Relaxed structures: Hf2Au3

Films of Hf2Au3 were cut with (001), (100), (110) or (101) faces. Each has the bulk's composition, and bare surfaces. Indices refer to the conventional cell of the ordered crystal (P4/nmm). On the tetragonal axes of the simpler crystal in which Hf and Au aren't told apart, (001) is of the type {001}, (100) is of the type {100}, (110) is of the type {110} and (101) is of the type {501}. The in-plane lattice was held at the bulk's, and all atoms relaxed.

Hf2Au3 (P4/nmm), relaxed in r2SCAN+D3(BJ):
{"group": "P4/nmm", "origin": 2, "cell": {"a": 3.508, "c": 14.991}, "sites": [["Au", "2c", 0.25, 0.25, 0.1567], ["Au", "2c", 0.25, 0.25, 0.5479], ["Au", "2c", 0.25, 0.25, 0.7414], ["Hf", "2c", 0.25, 0.25, 0.3531], ["Hf", "2c", 0.25, 0.25, 0.9386]]}

The (001) surface of Hf2Au3 (P4/nmm), 14.9 Å film, relaxed in r2SCAN:
10
Lattice="3.5263 0 0 0 3.5263 0 0 0 26.1079" pbc="T T F"
Hf 1.763 0 6.561
Au 0 1.763 7.841
Au 1.763 0 9.394
Hf 0 1.763 10.864
Au 1.763 0 12.323
Au 0 1.763 13.785
Hf 1.763 0 15.244
Au 0 1.763 16.714
Au 1.763 0 18.267
Hf 0 1.763 19.547

The (001) surface of Hf2Au3 (P4/nmm), 14.9 Å film, relaxed in PBEsol:
10
Lattice="3.5013 0 0 0 3.5013 0 0 0 26.1079" pbc="T T F"
Hf 1.751 0 6.59
Au 0 1.751 7.886
Au 1.751 0 9.413
Hf 0 1.751 10.877
Au 1.751 0 12.333
Au 0 1.751 13.775
Hf 1.751 0 15.23
Au 0 1.751 16.695
Au 1.751 0 18.222
Hf 0 1.751 19.518

The (100) surface of Hf2Au3 (P4/nmm), 8.8 Å film, relaxed in r2SCAN:
25
Lattice="3.5263 0 0 0 15.0512 0 0 0 20.0026" pbc="T T F"
Au 1.763 3.869 6.49
Au 1.763 6.712 6.507
Au 1.763 13.018 6.5
Hf 1.763 0.871 6.638
Hf 1.763 9.685 6.799
Hf 0 5.266 8.124
Au 0 11.239 8.13
Au 0 2.353 8.152
Au 0 8.164 8.239
Hf 0 14.134 8.295
Hf 1.763 0.984 10.001
Au 1.763 3.87 10.001
Au 1.763 6.704 10.001
Hf 1.763 9.709 10.001
Au 1.763 12.67 10.001
Hf 0 14.134 11.708
Au 0 8.164 11.764
Au 0 2.353 11.85
Hf 0 5.266 11.879
Au 0 11.239 11.872
Hf 1.763 9.685 13.204
Hf 1.763 0.871 13.365
Au 1.763 3.869 13.513
Au 1.763 6.712 13.496
Au 1.763 13.018 13.503

The (100) surface of Hf2Au3 (P4/nmm), 8.8 Å film, relaxed in PBEsol:
25
Lattice="3.5013 0 0 0 14.9438 0 0 0 20.0026" pbc="T T F"
Au 1.751 3.84 6.533
Au 1.751 6.676 6.541
Hf 1.751 0.849 6.645
Au 1.751 12.87 6.552
Hf 1.751 9.637 6.774
Au 0 2.331 8.17
Hf 0 5.24 8.152
Au 0 8.124 8.237
Au 0 11.155 8.169
Hf 0 14.041 8.307
Hf 1.751 0.977 10.001
Au 1.751 3.841 10.001
Au 1.751 6.681 10.001
Hf 1.751 9.638 10.001
Au 1.751 12.581 10.001
Hf 0 14.041 11.696
Au 0 2.331 11.832
Au 0 8.124 11.765
Au 0 11.155 11.834
Hf 0 5.24 11.85
Hf 1.751 9.637 13.228
Hf 1.751 0.849 13.357
Au 1.751 3.84 13.47
Au 1.751 6.676 13.462
Au 1.751 12.87 13.451

The (110) surface of Hf2Au3 (P4/nmm), 9.9 Å film, relaxed in r2SCAN:
40
Lattice="15.0512 0 0 0 4.9869 0 0 0 20.4274" pbc="T T F"
Au 6.796 1.247 6.423
Au 12.779 1.247 6.381
Au 2.272 3.74 6.381
Au 8.255 3.74 6.423
Au 3.901 1.247 6.456
Hf 9.723 1.247 6.469
Hf 5.328 3.74 6.469
Au 11.15 3.74 6.456
Hf 1.038 1.247 6.663
Hf 14.014 3.74 6.663
Hf 5.345 1.247 8.865
Hf 9.706 3.74 8.865
Au 2.399 1.247 9.027
Au 8.267 1.247 8.981
Au 11.12 1.247 8.951
Hf 14.114 1.247 8.968
Hf 0.937 3.74 8.968
Au 3.931 3.74 8.951
Au 6.784 3.74 8.981
Au 12.652 3.74 9.027
Au 6.784 1.247 11.446
Au 12.652 1.247 11.4
Au 2.399 3.74 11.4
Au 8.267 3.74 11.446
Hf 0.937 1.247 11.459
Au 3.931 1.247 11.476
Au 11.12 3.74 11.476
Hf 14.114 3.74 11.459
Hf 9.706 1.247 11.562
Hf 5.345 3.74 11.562
Hf 14.014 1.247 13.764
Hf 1.038 3.74 13.764
Au 2.272 1.247 14.046
Hf 5.328 1.247 13.958
Au 8.255 1.247 14.005
Au 11.15 1.247 13.972
Au 3.901 3.74 13.972
Au 6.796 3.74 14.005
Hf 9.723 3.74 13.958
Au 12.779 3.74 14.046

The (110) surface of Hf2Au3 (P4/nmm), 9.9 Å film, relaxed in PBEsol:
40
Lattice="14.9438 0 0 0 4.9516 0 0 0 20.4274" pbc="T T F"
Au 12.668 1.238 6.443
Au 2.276 3.714 6.443
Au 3.871 1.238 6.493
Au 6.748 1.238 6.464
Hf 9.654 1.238 6.492
Hf 5.29 3.714 6.492
Au 8.195 3.714 6.464
Au 11.073 3.714 6.493
Hf 1.016 1.238 6.671
Hf 13.928 3.714 6.671
Hf 5.304 1.238 8.887
Hf 9.64 3.714 8.887
Au 2.375 1.238 9.033
Au 8.205 1.238 8.99
Au 11.049 1.238 8.968
Hf 14.019 1.238 8.973
Hf 0.925 3.714 8.973
Au 3.894 3.714 8.968
Au 6.739 3.714 8.99
Au 12.569 3.714 9.033
Au 6.739 1.238 11.437
Au 12.569 1.238 11.394
Au 2.375 3.714 11.394
Au 8.205 3.714 11.437
Hf 0.925 1.238 11.454
Au 3.894 1.238 11.459
Hf 9.64 1.238 11.54
Hf 5.304 3.714 11.54
Au 11.049 3.714 11.459
Hf 14.019 3.714 11.454
Hf 13.928 1.238 13.757
Hf 1.016 3.714 13.757
Hf 5.29 1.238 13.935
Au 11.073 1.238 13.934
Au 3.871 3.714 13.934
Hf 9.654 3.714 13.935
Au 2.276 1.238 13.984
Au 8.195 1.238 13.964
Au 6.748 3.714 13.964
Au 12.668 3.714 13.984

The (101) surface of Hf2Au3 (P4/nmm), 10.2 Å film, relaxed in r2SCAN:
30
Lattice="15.4588 0 0 0 3.5263 0 0 0 22.5913" pbc="T T F"
Au 13.167 0 6.575
Hf 5.102 1.763 6.748
Au 8.036 1.763 7.192
Hf 0.457 0 7.393
Au 3.251 0 7.619
Au 10.858 1.763 7.747
Au 6.194 0 8.569
Hf 13.733 1.763 8.592
Hf 9.115 0 9.054
Au 1.552 1.763 9.256
Au 11.917 0 9.906
Hf 4.368 1.763 9.947
Au 7.248 1.763 10.593
Hf 15.178 0 10.691
Au 10.024 1.763 11.248
Au 2.619 0 11.344
Hf 12.924 1.763 11.9
Au 5.395 0 11.999
Hf 8.276 0 12.644
Au 0.726 1.763 12.685
Au 11.091 0 13.335
Hf 3.528 1.763 13.537
Hf 14.369 0 13.999
Au 6.449 1.763 14.022
Au 1.785 0 14.845
Au 9.392 1.763 14.972
Hf 12.186 1.763 15.198
Au 4.608 0 15.399
Hf 7.542 0 15.843
Au 14.935 1.763 16.016

The (101) surface of Hf2Au3 (P4/nmm), 10.2 Å film, relaxed in PBEsol:
30
Lattice="15.3485 0 0 0 3.5013 0 0 0 22.5913" pbc="T T F"
Au 13.011 0 6.635
Hf 5.074 1.751 6.779
Au 7.991 1.751 7.23
Hf 0.428 0 7.404
Au 3.22 0 7.671
Au 10.796 1.751 7.781
Au 6.177 0 8.587
Hf 13.633 1.751 8.62
Hf 9.055 0 9.091
Au 1.526 1.751 9.273
Au 11.83 0 9.927
Hf 4.342 1.751 9.933
Au 7.197 1.751 10.609
Hf 15.062 0 10.691
Au 2.59 0 11.334
Au 9.963 1.751 11.257
Hf 12.84 1.751 11.9
Au 5.356 0 11.982
Hf 8.211 0 12.658
Au 0.723 1.751 12.664
Au 11.027 0 13.319
Hf 3.498 1.751 13.501
Hf 14.268 0 13.971
Au 6.376 1.751 14.004
Au 1.757 0 14.81
Au 9.333 1.751 14.92
Hf 12.125 1.751 15.188
Au 4.562 0 15.362
Hf 7.479 0 15.812
Au 14.89 1.751 15.956

The (101) surface of Hf2Au3 (P4/nmm), 10.2 Å film, relaxed in r2SCAN+D3(BJ):
30
Lattice="15.3962 0 0 0 3.5077 0 0 0 22.5913" pbc="T T F"
Au 13.095 0 6.584
Hf 5.091 1.754 6.732
Au 8.004 1.754 7.186
Hf 0.456 0 7.39
Au 3.244 0 7.636
Au 10.819 1.754 7.745
Au 6.167 0 8.576
Hf 13.683 1.754 8.597
Hf 9.077 0 9.056
Au 1.544 1.754 9.269
Au 11.869 0 9.908
Hf 4.349 1.754 9.95
Au 7.218 1.754 10.593
Hf 15.115 0 10.692
Au 9.984 1.754 11.242
Au 2.608 0 11.349
Hf 12.873 1.754 11.899
Au 5.374 0 11.998
Hf 8.243 0 12.641
Au 0.723 1.754 12.683
Au 11.048 0 13.323
Hf 3.515 1.754 13.535
Hf 14.305 0 13.994
Au 6.425 1.754 14.015
Au 1.773 0 14.846
Au 9.348 1.754 14.956
Hf 12.136 1.754 15.201
Au 4.588 0 15.405
Hf 7.501 0 15.859
Au 14.893 1.754 16.007
